Relaxed crystal structures

PbB4O7 (Pmn21), relaxed in r2SCAN+rVV10:
{"group": "Pmn2_1", "cell": {"a": 10.815, "b": 4.445, "c": 4.235}, "sites": [["Pb", "2a", 0, 0.1982, 0], ["B", "4b", 0.1219, 0.6741, 0.4976], ["B", "4b", 0.2486, 0.823, 0.9714], ["O", "2a", 0, 0.7667, 0.3898], ["O", "4b", 0.1364, 0.7284, 0.8312], ["O", "4b", 0.1438, 0.3599, 0.4231], ["O", "4b", 0.2203, 0.8706, 0.3265]]}

PrB3O6 (C2/c), relaxed in r2SCAN+rVV10:
{"group": "C2/c", "cell": {"a": 9.796, "b": 8.118, "c": 6.381, "beta": 126.42}, "sites": [["Pr", "4e", 0, 0.1966, 0.25], ["B", "4e", 0, 0.7796, 0.25], ["B", "8f", 0.2248, 0.4323, 0.0825], ["O", "8f", 0.1025, 0.3112, 0.9919], ["O", "8f", 0.1061, 0.1114, 0.713], ["O", "8f", 0.1994, 0.4134, 0.4986]]}

LiBaB3S6 (Cc), relaxed in r2SCAN+rVV10:
{"group": "Cc", "cell": {"a": 15.142, "b": 8.838, "c": 8.081, "beta": 117.89}, "sites": [["Li", "4a", 0, 0.1035, 0], ["Ba", "4a", 0.1582, 0.3758, 0.4548], ["B", "4a", 0.198, 0.0448, 0.8846], ["B", "4a", 0.3299, 0.3185, 0.9103], ["B", "4a", 0.4171, 0.0018, 0.9772], ["S", "4a", 0.0202, 0.3823, 0.0164], ["S", "4a", 0.0824, 0.0349, 0.3468], ["S", "4a", 0.2083, 0.2507, 0.8763], ["S", "4a", 0.2977, 0.0872, 0.4206], ["S", "4a", 0.3287, 0.4878, 0.35], ["S", "4a", 0.4421, 0.2042, 0.9886]]}

Tl2B12H12 (Fm-3), relaxed in r2SCAN+rVV10:
{"group": "Fm-3", "cell": {"a": 10.571}, "sites": [["Tl", "8c", 0.25, 0.25, 0.25], ["B", "48h", 0, 0.0835, 0.1362], ["H", "48h", 0, 0.1411, 0.234]]}
